Relaxed structures from a DFT study of gaseous CuCl(PH3); name: chloro(phosphine)copper

They can include metastable forms and fragments. An ion may have rearranged or come apart. Learned potentials proposed many of the starting structures.

The neutral form of CuCl(PH3) (1 Cl, 1 Cu, 3 H and 1 P atoms, singlet), relaxed in ωB97X-D3(BJ):
6
pbc="F F F"
Cu 0.626 -0.907 -0.916
Cl 1.543 -2.237 -2.258
P -0.321 0.465 0.47
H -1.724 0.494 0.538
H -0.041 0.341 1.841
H -0.083 1.843 0.325

The cation of CuCl(PH3) (1 Cl, 1 Cu, 3 H and 1 P atoms, charge +1, doublet), relaxed in ωB97X-D3(BJ):
6
pbc="F F F"
Cu 0.901 -1.042 -0.648
Cl 1.361 -2.039 -2.397
P -0.322 0.471 0.534
H -1.693 0.194 0.602
H 0.035 0.638 1.879
H -0.282 1.778 0.031

The anion of CuCl(PH3) (1 Cl, 1 Cu, 3 H and 1 P atoms, charge -1, doublet), relaxed in ωB97X-D3(BJ):
6
pbc="F F F"
Cu 0.205 -1.285 -0.782
Cl 1.049 -2.757 -2.153
P -0.101 0.601 0.37
H -1.41 1.077 0.181
H -0.198 0.32 1.744
H 0.455 2.044 0.639
